Relaxed structures from a DFT study of an extra O atom in amorphous Ta2N

They can include metastable forms, forms that only their symmetry keeps from distorting, and reference structures, such as a clean host or a free molecule. Many lattices were held, and may come from another functional. Learned potentials proposed many of the starting structures, and made any amorphous part.

A cell of the glass with one added O atom (36 N, 1 O and 72 Ta atoms), relaxed in r2SCAN:
109
Lattice="11.782 -0.0307 0.1631 -0.0304 11.4613 0.0412 0.1618 0.0413 11.2557" pbc="T T T"
Ta 4.81 3.201 0.174
Ta 1.923 2.385 0.327
Ta 5.467 0.3 0.356
Ta 10.706 2.23 0.375
Ta 1.948 7.015 0.402
Ta 3.432 9.435 0.531
Ta 0.352 4.614 0.684
Ta 6.367 9 0.782
N 6.219 6.642 0.948
Ta 9.295 9.45 0.91
Ta 7.57 2.478 1.039
Ta 10.889 7.237 1.39
Ta 0.687 11.269 1.545
N 5.567 1.953 1.677
Ta 3.057 4.755 1.718
Ta 9.445 4.692 1.924
N 6.295 10.568 2.144
Ta 9.17 0.523 2.22
Ta 3.392 0.834 2.205
Ta 4.455 7.282 2.179
N 11.079 1.337 2.286
N 2.855 2.796 2.314
Ta 7.791 7.043 2.264
N 2.504 10.402 2.39
N 2.49 6.599 2.52
N 9.571 8.263 2.642
Ta 5.773 5.026 2.702
N 11.213 4.104 2.837
Ta 1.754 8.537 2.796
Ta 0.853 2.704 2.883
Ta 0.596 5.842 3.218
Ta 6.197 0.884 3.303
Ta 4.601 9.876 3.272
Ta 7.756 9.769 3.459
Ta 10.942 9.479 3.606
N 8.799 5.175 3.812
Ta 7.593 3.415 4.05
N 9.488 10.866 4.09
Ta 3.591 3.205 4.23
Ta 11.143 0.798 4.325
N 5.597 3.349 4.302
Ta 9.931 6.909 4.324
N 7.894 7.709 4.391
Ta 1.615 10.714 4.39
Ta 3.159 6.229 4.486
Ta 5.83 7.654 4.606
Ta 10.288 3.878 4.785
Ta 3.965 0.565 5.037
Ta 8.492 0.937 5.138
N 0.112 2.527 5.133
N 11.411 5.75 5.335
N 10.457 8.579 5.479
Ta 7.873 5.809 5.598
Ta 1.135 4.315 5.791
Ta 5.383 4.929 5.848
Ta 0.656 7.754 5.763
N 3.268 4.548 5.884
Ta 3.439 8.997 5.923
N 4.433 7.022 6.004
Ta 6.214 10.44 5.994
Ta 5.932 1.959 6.152
Ta 1.561 1.417 6.269
Ta 8.431 8.449 6.42
N 8.325 10.548 6.417
N 2.549 10.952 6.355
Ta 10.491 10.465 6.49
Ta 8.105 3.388 6.96
Ta 10.703 2.189 7.128
Ta 10.511 5.544 7.281
Ta 3.098 6.112 7.405
N 2.04 8.101 7.401
N 11.832 0.319 7.489
Ta 3.52 3.099 7.497
Ta 5.775 7.631 7.576
N 4.821 9.522 7.648
Ta 4.095 0.066 7.738
Ta 1.209 10.091 7.71
N 6.188 0.349 7.83
Ta 8.296 0.545 7.861
O 2.582 1.366 8.298
N 7.662 8.216 8.312
Ta 8.066 6.138 8.483
Ta 5.538 4.887 8.684
Ta 0.456 4.146 8.797
Ta 0.709 7.191 8.811
N 7.391 4.048 8.998
Ta 3.283 8.749 9.124
Ta 6.242 2.1 9.171
Ta 9.478 8.835 9.241
N 11.141 2.435 9.255
Ta 11.254 0.364 9.437
N 4.399 3.28 9.394
Ta 9.103 2.914 9.483
Ta 6.198 10.266 9.455
Ta 2.891 4.821 9.95
Ta 2.558 11.43 10.166
N 0.925 5.723 10.257
Ta 10.106 5.825 10.294
N 5.191 8.624 10.269
N 10.868 7.694 10.411
Ta 8.563 0.242 10.604
N 7.965 9.595 10.611
N 10.405 10.339 10.574
Ta 4.869 6.646 10.711
Ta 0.515 9.276 10.711
N 0.728 1.006 10.893
Ta 7.305 4.994 11.046
N 3.815 1.36 11.268
N 9.221 3.927 11.323

A cell of the glass with one added O atom (36 N, 1 O and 72 Ta atoms), relaxed in r2SCAN:
109
Lattice="11.5272 -0.1312 -0.1711 -0.134 11.6302 0.1434 -0.1839 0.1497 11.1985" pbc="T T T"
N 4.299 2.124 0.024
N 0.612 0.209 0.193
Ta 11.096 6.896 0.204
Ta 1.969 1.899 0.297
Ta 6.802 7.853 0.319
Ta 10.65 4.002 0.54
Ta 4.422 6.346 0.539
N 8.583 3.759 0.557
N 5.159 4.45 0.753
N 8.979 7.621 0.771
Ta 2.212 8.325 0.762
Ta 1.825 5.001 0.933
Ta 5.832 1.07 0.997
Ta 4.738 10.02 0.961
Ta 10.722 1.184 1.203
N 0.208 8.774 1.273
Ta 8.62 5.734 1.634
N 2.722 10.309 1.574
Ta 3.839 3.244 1.809
N 4.066 7.956 1.85
Ta 8.363 11.397 1.85
Ta 0.672 10.685 2.053
Ta 8.194 2.607 2.301
N 10.475 3.183 2.442
Ta 8.398 8.67 2.575
Ta 5.988 4.798 2.699
Ta 3.178 0.397 2.758
N 7.062 0.924 2.78
N 2.274 4.271 2.87
Ta 3.265 6.201 2.984
Ta 0.943 2.58 3.084
Ta 0.266 5.215 3.239
Ta 5.87 7.776 3.171
Ta 0.562 7.901 3.184
Ta 6.138 10.606 3.315
Ta 3.257 9.135 3.393
N 11.191 9.829 3.441
N 8.017 4.509 3.476
Ta 5.433 1.936 3.66
Ta 10.533 0.163 4.001
N 8.523 10.537 3.992
Ta 9.737 3.52 4.452
Ta 8.141 6.412 4.457
N 3.723 1.395 4.681
Ta 3.182 3.724 4.69
N 11.357 2.009 4.839
Ta 10.016 8.963 4.854
Ta 7.684 0.817 4.991
Ta 1.223 10.102 5.037
Ta 2.102 6.587 5.216
Ta 4.287 11.003 5.248
Ta 6.744 3.693 5.317
Ta 4.945 5.885 5.292
N 6.232 7.544 5.323
N 0.488 8.107 5.338
Ta 1.76 1.216 5.381
Ta 10.778 6.217 5.54
N 3.025 9.305 5.738
Ta 7.261 9.329 5.665
N 8.43 2.673 6.039
N 4.709 4.04 6.251
Ta 0.467 3.875 6.481
N 9.249 9.752 6.549
Ta 4.573 1.89 6.555
N 2.451 2.898 6.566
Ta 10.111 1.613 6.66
Ta 4.576 8.349 6.698
N 1.03 5.948 6.907
Ta 7.132 6.534 7.054
Ta 11.185 10.622 7.069
Ta 9.018 4.543 7.202
Ta 1.517 8.147 7.316
Ta 2.886 4.85 7.46
Ta 9.39 7.959 7.548
Ta 5.741 11.06 7.516
Ta 2.653 10.831 7.574
Ta 7.297 1.871 7.772
Ta 8.532 10.946 7.997
N 0.131 2.371 8.075
Ta 5.715 4.054 8.151
N 3.297 7.356 8.209
Ta 2.154 1.752 8.334
Ta 11.246 5.957 8.384
N 9.129 1.342 8.601
Ta 6.807 8.856 8.783
N 1.065 11.425 8.826
N 6.955 5.474 8.948
O 9.583 4.818 9.088
Ta 5.043 6.549 9.075
N 10.262 10.382 9.172
Ta 11.034 0.746 9.354
Ta 4.54 1.178 9.504
N 6.824 2.885 9.543
N 10.237 7.669 9.524
Ta 3.8 9.07 9.531
Ta 0.419 9.191 9.466
Ta 0.642 3.715 9.602
Ta 2.115 6.607 9.83
Ta 8.35 6.693 9.814
Ta 3.606 4.074 10.189
Ta 6.674 11.211 10.377
Ta 8.404 2.067 10.53
N 10.562 2.488 10.516
N 5.624 9.477 10.526
N 0.239 5.533 10.588
Ta 9.099 9.576 10.735
Ta 2.202 11.143 10.668
Ta 6.636 4.6 10.893
N 8.818 11.649 11.077

A cell of the glass after its guest was taken out (36 N and 72 Ta atoms), relaxed in r2SCAN:
108
Lattice="11.5272 -0.1312 -0.1711 -0.134 11.6302 0.1434 -0.1839 0.1497 11.1985" pbc="T T T"
N 4.311 2.13 0.02
N 0.605 0.208 0.195
Ta 11.087 6.885 0.207
Ta 1.977 1.884 0.317
Ta 6.821 7.843 0.286
Ta 10.652 4.012 0.534
Ta 4.431 6.349 0.534
N 8.579 3.749 0.585
N 5.171 4.454 0.742
N 8.978 7.604 0.758
Ta 2.214 8.323 0.755
Ta 1.824 4.981 0.919
Ta 5.823 1.056 1.003
Ta 4.74 9.997 0.957
Ta 10.715 1.199 1.198
N 0.209 8.769 1.266
Ta 8.621 5.725 1.637
N 2.72 10.293 1.573
Ta 3.848 3.249 1.807
N 4.053 7.953 1.849
Ta 8.361 11.401 1.857
Ta 0.67 10.695 2.053
Ta 8.191 2.608 2.322
N 10.465 3.199 2.462
Ta 8.388 8.669 2.57
Ta 3.185 0.39 2.741
Ta 5.992 4.808 2.694
N 7.052 0.919 2.783
N 2.274 4.267 2.866
Ta 3.251 6.202 2.977
Ta 0.939 2.58 3.079
Ta 0.269 5.207 3.244
Ta 5.863 7.767 3.151
Ta 0.546 7.903 3.182
Ta 6.126 10.604 3.313
Ta 3.254 9.133 3.399
N 11.186 9.836 3.438
N 8.018 4.517 3.495
Ta 5.436 1.948 3.666
Ta 10.525 0.173 4.007
N 8.52 10.532 3.994
Ta 9.72 3.532 4.495
Ta 8.136 6.43 4.458
N 3.715 1.408 4.669
Ta 3.17 3.724 4.687
Ta 10.005 8.968 4.848
N 11.345 2.013 4.854
Ta 7.679 0.808 4.979
Ta 1.215 10.1 5.041
Ta 2.086 6.585 5.218
Ta 4.272 11.015 5.245
Ta 6.775 3.715 5.324
Ta 4.93 5.886 5.276
N 6.21 7.556 5.297
N 0.473 8.106 5.348
Ta 1.754 1.223 5.381
Ta 10.768 6.226 5.545
N 3.018 9.306 5.733
Ta 7.252 9.337 5.658
N 8.427 2.651 6.056
N 4.711 4.042 6.24
Ta 0.459 3.876 6.509
Ta 4.575 1.897 6.552
N 2.446 2.899 6.566
N 9.255 9.744 6.552
Ta 10.103 1.619 6.681
Ta 4.565 8.357 6.699
N 1.01 5.939 6.92
Ta 7.095 6.585 7.034
Ta 11.181 10.622 7.074
Ta 8.961 4.661 7.277
Ta 1.516 8.133 7.33
Ta 2.884 4.859 7.459
Ta 9.379 7.943 7.549
Ta 5.744 11.066 7.507
Ta 2.649 10.826 7.578
Ta 7.306 1.875 7.777
Ta 8.528 10.934 7.999
N 0.143 2.35 8.074
Ta 5.733 4.07 8.132
N 3.321 7.328 8.214
Ta 2.165 1.747 8.337
Ta 11.191 5.963 8.405
N 9.12 1.308 8.614
Ta 6.801 8.856 8.771
N 1.072 11.417 8.835
N 7.161 5.37 8.864
Ta 5.085 6.514 9.059
N 10.267 10.392 9.171
Ta 11.035 0.748 9.364
Ta 4.559 1.183 9.499
N 6.825 2.887 9.545
N 10.254 7.71 9.535
Ta 3.818 9.051 9.52
Ta 0.437 9.203 9.47
Ta 0.631 3.718 9.586
Ta 2.119 6.6 9.829
Ta 8.378 6.685 9.815
Ta 3.61 4.071 10.189
Ta 6.68 11.203 10.379
Ta 8.388 2.066 10.536
N 10.546 2.497 10.499
N 5.63 9.472 10.517
N 0.238 5.538 10.565
Ta 9.111 9.584 10.736
Ta 2.216 11.152 10.675
Ta 6.652 4.598 10.887
N 8.822 11.648 11.093

A cell of the glass with one added O atom (36 N, 1 O and 72 Ta atoms), relaxed in r2SCAN:
109
Lattice="11.5952 0.0112 0.1437 0.0127 11.5735 0.2392 0.1393 0.2396 11.2834" pbc="T T T"
Ta 4.704 2.86 0.211
N 1.532 6.362 0.342
Ta 6.468 5.423 0.416
Ta 11.177 7.285 0.527
Ta 3.61 10.303 0.478
Ta 0.772 10.274 0.584
N 6.504 1.76 0.841
Ta 3.526 5.645 0.84
Ta 6.356 10.003 0.854
Ta 9.452 9.811 0.979
N 9.305 7.611 1.254
Ta 2.394 1.227 1.429
Ta 1.081 4.143 1.405
N 10.762 5.13 1.519
N 5.085 4.417 1.648
Ta 8.15 0.618 1.802
Ta 1.875 7.687 1.936
Ta 8.636 5.389 2.003
Ta 7.428 7.834 1.963
Ta 5.064 0.683 2.115
Ta 10.016 3.004 2.264
Ta 4.492 8.166 2.362
Ta 6.771 3.148 2.483
N 7.987 9.997 2.533
Ta 11.334 0.391 2.759
Ta 3.725 3.329 2.936
Ta 11.528 9.063 3.139
Ta 2.565 10.331 3.141
Ta 5.743 5.657 3.289
N 8.223 2.108 3.473
Ta 10.99 5.909 3.502
N 6.337 7.641 3.698
Ta 6.316 9.826 3.807
Ta 2.138 5.488 3.868
N 0.909 7.314 3.882
N 9.901 7.934 3.924
N 5.434 3.765 4.188
N 4.236 9.174 4.226
Ta 9.197 9.929 4.298
O 5.418 11.639 4.26
Ta 2.422 1.192 4.39
Ta 0.38 3.127 4.378
N 2.545 3.411 4.631
Ta 8.679 3.985 4.554
Ta 9.483 1.153 4.714
Ta 8.267 6.934 4.712
Ta 2.342 8.295 5.032
N 0.424 5.114 5.076
Ta 0.383 10.743 5.286
N 2.424 10.562 5.354
Ta 5.274 7.687 5.469
Ta 5.454 2.395 5.662
Ta 4.249 5.024 5.66
Ta 11.036 7.918 5.699
N 10.292 2.776 5.758
N 8.332 11.275 5.807
Ta 4.465 10.808 5.854
N 3.767 1.253 5.961
N 7.329 2.874 6.439
Ta 10.329 5.297 6.454
Ta 7.135 9.671 6.496
Ta 6.912 5.135 6.649
Ta 2.6 3.049 6.695
Ta 1.559 5.811 6.8
Ta 11.566 1.431 7.023
N 5.107 9.084 7.095
N 5.206 6.333 7.177
Ta 7.333 0.628 7.343
Ta 9.809 10.641 7.287
Ta 9.034 7.903 7.543
Ta 1 8.93 7.543
Ta 9.129 3.053 7.62
N 9.494 1.03 7.734
N 0.29 10.925 7.738
Ta 3.588 7.644 7.868
Ta 4.177 1.107 8.011
N 1.867 1.696 8.117
Ta 6.5 7.699 8.327
Ta 6.29 2.998 8.439
Ta 0.401 3.607 8.483
N 1.553 7.117 8.517
N 2.757 9.506 8.52
N 10.161 4.678 8.599
Ta 11.091 6.663 8.835
Ta 4.807 10.137 8.927
Ta 8.178 5.303 9.034
Ta 1.891 11.293 9.149
Ta 5.007 5.438 9.174
Ta 7.819 9.999 9.453
N 4.692 2.09 9.696
Ta 10.789 9.553 9.702
Ta 9.294 0.805 9.793
Ta 1.972 5.525 9.842
Ta 2.581 2.571 9.98
N 3.693 6.927 10.005
N 6.469 4.25 10.146
Ta 6.276 0.8 10.242
Ta 2.285 8.458 10.331
N 3.598 4.417 10.442
Ta 8.719 7.59 10.548
N 0.835 3.674 10.629
N 1.908 0.716 10.789
Ta 10.553 4.735 10.822
Ta 5.404 7.981 10.791
N 10.854 11.32 10.936
Ta 8.133 3.14 11.088
N 8.588 5.365 11.121
N 8.069 11.293 11.283
Ta 11.432 1.742 11.402

A cell of the glass after its guest was taken out (36 N and 72 Ta atoms), relaxed in r2SCAN:
108
Lattice="11.5952 0.0112 0.1437 0.0127 11.5735 0.2392 0.1393 0.2396 11.2834" pbc="T T T"
Ta 4.692 2.834 0.274
N 1.632 6.494 0.328
Ta 6.44 5.416 0.474
Ta 11.228 7.294 0.492
Ta 3.716 10.21 0.505
Ta 0.82 10.284 0.573
N 6.48 1.73 0.849
Ta 6.41 9.891 0.761
Ta 9.457 9.781 0.971
Ta 3.4 5.451 1.125
N 9.345 7.584 1.241
Ta 2.452 1.168 1.317
Ta 1.013 3.734 1.439
N 10.833 5.07 1.528
N 5.146 4.36 1.735
Ta 8.005 0.55 1.876
Ta 1.935 7.724 1.92
Ta 8.663 5.395 1.991
Ta 7.466 7.825 1.979
Ta 4.992 0.671 2.185
Ta 9.996 2.979 2.285
Ta 4.58 7.933 2.314
Ta 6.798 3.097 2.466
N 7.98 9.955 2.535
Ta 11.455 0.493 2.788
Ta 3.863 3.33 3.132
Ta 11.551 9.1 3.128
Ta 2.786 10.319 3.15
Ta 5.914 5.629 3.378
N 8.25 2.093 3.477
Ta 10.98 5.909 3.463
Ta 6.133 9.964 3.617
N 6.437 7.688 3.728
N 0.955 7.316 3.806
Ta 2.121 5.391 3.898
N 9.932 7.931 3.893
N 4.257 9.038 4.184
Ta 2.436 1.191 4.291
N 2.181 3.252 4.332
N 5.609 3.847 4.302
Ta 9.172 9.904 4.289
Ta 0.141 3.201 4.52
Ta 8.61 3.963 4.564
Ta 9.49 1.144 4.708
Ta 8.315 6.933 4.74
Ta 2.374 8.25 5.023
N 0.332 5.233 5.11
N 2.487 10.554 5.304
Ta 0.442 10.743 5.264
Ta 5.347 7.725 5.448
Ta 5.419 2.374 5.614
Ta 11.101 7.87 5.649
Ta 4.219 5.195 5.779
Ta 4.479 10.854 5.84
N 8.39 11.293 5.816
N 10.131 2.82 5.871
N 3.726 1.235 5.962
Ta 7.106 9.776 6.424
N 7.27 2.884 6.494
Ta 2.559 3.048 6.484
Ta 10.215 5.293 6.486
Ta 6.923 5.154 6.672
Ta 1.541 5.784 6.787
N 5.09 9.146 7.046
Ta 11.52 1.44 7.066
N 5.236 6.393 7.226
Ta 7.31 0.666 7.349
Ta 9.824 10.666 7.283
Ta 9.068 7.957 7.527
Ta 0.993 8.922 7.532
Ta 9.067 3.047 7.736
N 0.302 10.933 7.722
N 9.456 1.025 7.782
Ta 3.594 7.69 7.801
Ta 4.132 1.133 7.998
N 1.865 1.806 8.061
Ta 6.507 7.775 8.24
Ta 6.238 3.029 8.464
Ta 0.429 3.641 8.451
N 1.553 7.109 8.481
N 2.762 9.532 8.483
N 10.152 4.676 8.63
Ta 11.08 6.657 8.827
Ta 4.81 10.178 8.907
Ta 8.164 5.333 9.063
Ta 1.888 11.332 9.11
Ta 5.02 5.467 9.224
Ta 7.818 10.012 9.425
N 4.675 2.121 9.704
Ta 10.804 9.541 9.703
Ta 9.293 0.778 9.818
N 3.691 6.981 9.828
Ta 1.968 5.587 9.895
Ta 2.583 2.652 9.959
N 6.449 4.255 10.188
Ta 6.231 0.785 10.267
Ta 2.33 8.506 10.304
N 3.581 4.467 10.537
N 0.803 3.683 10.625
Ta 8.699 7.605 10.552
N 1.855 0.78 10.71
Ta 5.397 7.908 10.731
Ta 10.554 4.741 10.855
N 10.858 11.294 10.98
Ta 8.123 3.138 11.099
N 8.573 5.36 11.141
N 8.077 11.303 11.298
Ta 11.456 1.722 11.378

A cell of the glass with one added O atom (36 N, 1 O and 72 Ta atoms), relaxed in r2SCAN:
109
Lattice="11.5952 0.0112 0.1437 0.0127 11.5735 0.2392 0.1393 0.2396 11.2834" pbc="T T T"
Ta 4.708 2.841 0.25
N 1.579 6.443 0.328
Ta 3.489 10.374 0.327
Ta 6.454 5.415 0.448
Ta 11.194 7.262 0.505
Ta 0.748 10.253 0.598
Ta 6.303 9.968 0.838
N 6.464 1.747 0.882
Ta 3.502 5.612 0.907
Ta 9.453 9.732 0.897
N 9.298 7.559 1.223
Ta 2.388 1.254 1.375
Ta 1.021 3.922 1.423
N 10.786 5.068 1.517
Ta 8.043 0.538 1.713
N 5.101 4.381 1.671
Ta 1.938 7.735 1.914
Ta 8.641 5.35 2.004
Ta 7.436 7.832 2.019
O 4.671 10.193 2.136
Ta 9.967 2.925 2.249
Ta 4.953 0.662 2.267
N 7.925 9.916 2.388
Ta 4.553 8.064 2.531
Ta 6.696 3.025 2.619
Ta 11.439 0.426 2.772
Ta 3.692 3.34 2.941
Ta 11.506 9.065 3.129
Ta 2.762 10.295 3.166
Ta 5.785 5.601 3.3
N 8.264 2.035 3.509
Ta 10.994 5.865 3.467
N 6.374 7.58 3.717
Ta 2.14 5.498 3.84
N 0.897 7.31 3.829
N 9.88 7.872 3.854
Ta 9.055 9.85 4.113
Ta 6.898 0.393 4.307
Ta 2.517 1.157 4.342
N 5.34 3.817 4.253
Ta 0.407 3.122 4.436
N 4.154 9.064 4.363
N 2.527 3.367 4.643
Ta 8.667 3.983 4.575
Ta 9.648 1.154 4.692
Ta 8.262 6.897 4.729
Ta 2.297 8.249 5.048
N 0.43 5.12 5.058
N 2.398 10.584 5.29
Ta 0.397 10.732 5.264
Ta 5.309 7.695 5.434
Ta 5.44 2.281 5.524
Ta 11.011 7.895 5.632
Ta 4.205 5.134 5.722
Ta 4.553 10.836 5.699
N 10.312 2.803 5.805
N 8.434 11.234 5.756
N 3.747 1.209 6.004
Ta 10.329 5.268 6.44
Ta 7.175 9.683 6.444
N 7.284 2.937 6.475
Ta 2.604 3.024 6.695
Ta 6.889 5.092 6.663
Ta 1.556 5.785 6.789
N 5.138 9.086 7.03
Ta 11.564 1.414 7.078
N 5.205 6.336 7.193
Ta 7.286 0.666 7.325
Ta 9.784 10.651 7.281
Ta 9.079 7.917 7.542
Ta 0.956 8.908 7.522
Ta 9.076 3.046 7.64
N 9.462 1.023 7.742
N 0.266 10.908 7.728
Ta 3.589 7.663 7.838
Ta 4.156 1.064 8.019
N 1.857 1.682 8.129
Ta 6.53 7.683 8.241
N 2.754 9.507 8.426
Ta 6.241 2.989 8.456
Ta 0.401 3.615 8.467
N 1.549 7.102 8.488
N 10.156 4.664 8.6
Ta 11.082 6.647 8.832
Ta 4.832 10.116 8.859
Ta 8.167 5.273 9.055
Ta 1.877 11.262 9.128
Ta 5.005 5.447 9.194
Ta 7.814 9.966 9.454
N 4.681 2.054 9.725
Ta 10.791 9.52 9.688
Ta 9.297 0.779 9.785
Ta 1.964 5.531 9.86
N 3.679 6.936 9.938
Ta 2.604 2.587 9.973
Ta 6.26 0.766 10.234
N 6.436 4.232 10.181
Ta 2.23 8.457 10.248
N 3.595 4.424 10.483
Ta 8.684 7.557 10.539
N 0.816 3.65 10.601
N 1.965 0.655 10.772
Ta 10.547 4.71 10.834
Ta 5.362 7.967 10.777
N 10.849 11.306 10.95
Ta 8.108 3.129 11.088
N 8.575 5.339 11.135
N 8.048 11.26 11.272
Ta 11.459 1.727 11.386

A cell of the glass with one added O atom (36 N, 1 O and 72 Ta atoms), relaxed in r2SCAN:
109
Lattice="11.5952 0.0112 0.1437 0.0127 11.5735 0.2392 0.1393 0.2396 11.2834" pbc="T T T"
Ta 4.626 2.768 0.349
Ta 6.476 5.346 0.424
N 1.541 6.305 0.382
Ta 11.139 7.272 0.562
Ta 0.796 10.326 0.598
Ta 6.201 10.013 0.743
N 6.528 1.798 0.872
Ta 3.575 5.637 0.862
Ta 9.413 9.768 0.991
N 9.224 7.588 1.243
Ta 1.117 4.232 1.4
N 10.763 5.128 1.523
Ta 2.109 1.381 1.571
N 5.112 4.376 1.675
Ta 8.008 0.529 1.9
Ta 7.305 7.83 1.887
Ta 8.66 5.43 1.991
Ta 1.854 7.601 1.974
Ta 4.96 0.677 2.197
Ta 10.057 2.994 2.246
Ta 6.776 3.108 2.521
Ta 4.469 7.847 2.534
N 7.897 9.911 2.49
Ta 11.301 0.323 2.78
Ta 3.725 3.333 2.979
Ta 11.537 9.082 3.144
Ta 2.843 10.318 3.053
Ta 5.817 5.617 3.334
N 8.326 2.142 3.433
Ta 11.014 5.918 3.514
N 6.418 7.669 3.719
Ta 6.159 9.956 3.675
Ta 2.172 5.498 3.901
N 0.918 7.334 3.932
N 9.917 7.932 3.905
N 5.453 3.774 4.24
Ta 0.441 3.102 4.348
N 4.277 9.088 4.274
Ta 9.15 9.915 4.259
Ta 2.521 1.167 4.372
Ta 8.718 3.984 4.543
Ta 9.512 1.126 4.693
N 2.573 3.405 4.671
Ta 8.288 6.918 4.68
Ta 2.371 8.341 5.03
N 0.444 5.104 5.076
N 2.483 10.578 5.201
Ta 0.427 10.727 5.286
Ta 5.347 7.676 5.49
Ta 5.434 2.304 5.588
N 10.312 2.764 5.728
Ta 4.256 5.053 5.707
Ta 11.052 7.936 5.685
Ta 4.484 10.843 5.842
N 8.415 11.266 5.826
N 3.745 1.25 6.041
N 7.306 2.825 6.408
Ta 10.333 5.31 6.433
Ta 7.12 9.726 6.429
Ta 6.924 5.098 6.615
Ta 2.617 3.05 6.715
Ta 1.546 5.788 6.814
Ta 11.567 1.439 7.01
N 5.107 9.104 7.063
N 5.213 6.328 7.201
Ta 7.336 0.64 7.313
Ta 9.824 10.636 7.297
Ta 9.033 7.914 7.505
Ta 9.131 3.05 7.574
Ta 1.004 8.954 7.569
N 9.509 1.027 7.737
N 0.329 10.938 7.707
Ta 3.609 7.688 7.893
Ta 4.189 1.086 8.045
N 1.814 1.739 8.15
Ta 6.534 7.672 8.279
Ta 6.253 2.999 8.408
Ta 0.38 3.623 8.457
N 1.567 7.106 8.499
N 10.138 4.671 8.578
N 2.815 9.498 8.661
Ta 11.082 6.656 8.831
Ta 5.006 10.165 8.856
Ta 8.156 5.251 9.012
Ta 1.868 11.289 9.139
Ta 5.008 5.395 9.195
Ta 7.862 9.968 9.459
Ta 10.784 9.535 9.745
Ta 9.316 0.79 9.778
N 4.564 1.85 9.92
Ta 1.978 5.535 9.856
Ta 2.549 2.612 9.983
N 3.672 6.957 9.994
Ta 6.444 0.891 10.245
N 6.448 4.17 10.159
Ta 1.947 8.376 10.264
N 3.614 4.397 10.471
Ta 8.715 7.533 10.524
N 0.82 3.708 10.604
Ta 5.469 7.859 10.749
N 1.764 0.827 10.812
Ta 10.56 4.746 10.817
O 4.563 9.724 10.897
N 10.832 11.298 11.012
Ta 8.183 3.156 11.118
N 8.586 5.345 11.096
N 8.051 11.258 11.338
Ta 3.827 11.596 11.278
Ta 11.389 1.784 11.376

A cell of the glass after its guest was taken out (36 N and 72 Ta atoms), relaxed in r2SCAN:
108
Lattice="11.5952 0.0112 0.1437 0.0127 11.5735 0.2392 0.1393 0.2396 11.2834" pbc="T T T"
Ta 4.625 2.772 0.338
N 1.534 6.38 0.33
Ta 6.463 5.41 0.423
Ta 11.168 7.307 0.518
Ta 0.819 10.33 0.605
Ta 3.55 5.674 0.832
Ta 6.275 10.004 0.794
N 6.525 1.793 0.88
Ta 9.444 9.783 0.997
N 9.28 7.599 1.241
Ta 1.113 4.215 1.397
Ta 2.176 1.366 1.534
N 10.768 5.129 1.512
N 5.088 4.4 1.647
Ta 8.015 0.534 1.922
Ta 7.375 7.83 1.925
Ta 8.653 5.411 1.985
Ta 1.835 7.617 1.99
Ta 4.972 0.688 2.237
Ta 10.055 2.992 2.245
Ta 4.495 7.982 2.345
Ta 6.771 3.126 2.523
N 7.937 9.921 2.508
Ta 11.331 0.345 2.791
Ta 3.717 3.343 2.969
Ta 2.845 10.325 3.072
Ta 11.537 9.093 3.153
Ta 5.768 5.64 3.297
N 8.323 2.144 3.43
Ta 11.008 5.92 3.499
N 6.381 7.664 3.7
Ta 6.192 9.941 3.701
Ta 2.161 5.501 3.897
N 0.902 7.337 3.938
N 9.904 7.936 3.911
N 5.453 3.793 4.226
N 4.255 9.094 4.204
Ta 9.158 9.926 4.28
Ta 2.517 1.159 4.378
Ta 0.428 3.099 4.352
Ta 8.701 3.988 4.534
Ta 9.499 1.136 4.707
N 2.564 3.4 4.668
Ta 8.28 6.919 4.687
Ta 2.344 8.36 5.041
N 0.436 5.097 5.066
N 2.479 10.572 5.236
Ta 0.423 10.735 5.299
Ta 5.281 7.691 5.443
Ta 5.436 2.314 5.577
N 10.302 2.779 5.74
Ta 4.238 5.039 5.691
Ta 11.041 7.918 5.695
Ta 4.502 10.845 5.826
N 8.403 11.268 5.84
N 3.756 1.25 6.039
N 7.277 2.822 6.44
Ta 10.335 5.278 6.431
Ta 7.104 9.721 6.436
Ta 6.898 5.08 6.628
Ta 2.626 3.028 6.72
Ta 1.561 5.765 6.817
Ta 11.568 1.428 7.019
N 5.082 9.08 7.046
N 5.204 6.32 7.163
Ta 7.323 0.62 7.335
Ta 9.805 10.629 7.312
Ta 9.023 7.902 7.515
Ta 9.11 3.039 7.592
Ta 0.982 8.906 7.575
N 9.501 1.021 7.738
N 0.287 10.907 7.744
Ta 3.578 7.623 7.87
Ta 4.176 1.062 8.046
N 1.798 1.715 8.14
Ta 6.525 7.664 8.249
Ta 6.242 2.97 8.456
Ta 0.373 3.601 8.476
N 1.551 7.103 8.521
N 10.129 4.658 8.581
N 2.761 9.488 8.57
Ta 11.081 6.639 8.812
Ta 4.871 10.1 8.877
Ta 8.145 5.251 9.027
Ta 1.857 11.269 9.131
Ta 5.004 5.414 9.188
Ta 7.823 9.972 9.458
Ta 10.794 9.547 9.739
Ta 9.323 0.797 9.786
N 4.568 1.826 9.919
Ta 1.968 5.533 9.853
Ta 2.564 2.589 9.975
N 3.699 6.918 10.02
N 6.442 4.195 10.172
Ta 6.409 0.846 10.281
Ta 2.368 8.504 10.411
N 3.616 4.387 10.459
Ta 8.725 7.56 10.527
N 0.833 3.705 10.611
Ta 5.453 7.973 10.726
N 1.8 0.792 10.796
Ta 10.561 4.756 10.812
N 10.844 11.31 11.014
Ta 8.16 3.148 11.112
N 8.581 5.353 11.099
N 8.082 11.269 11.338
Ta 3.841 11.461 11.317
Ta 11.411 1.786 11.381
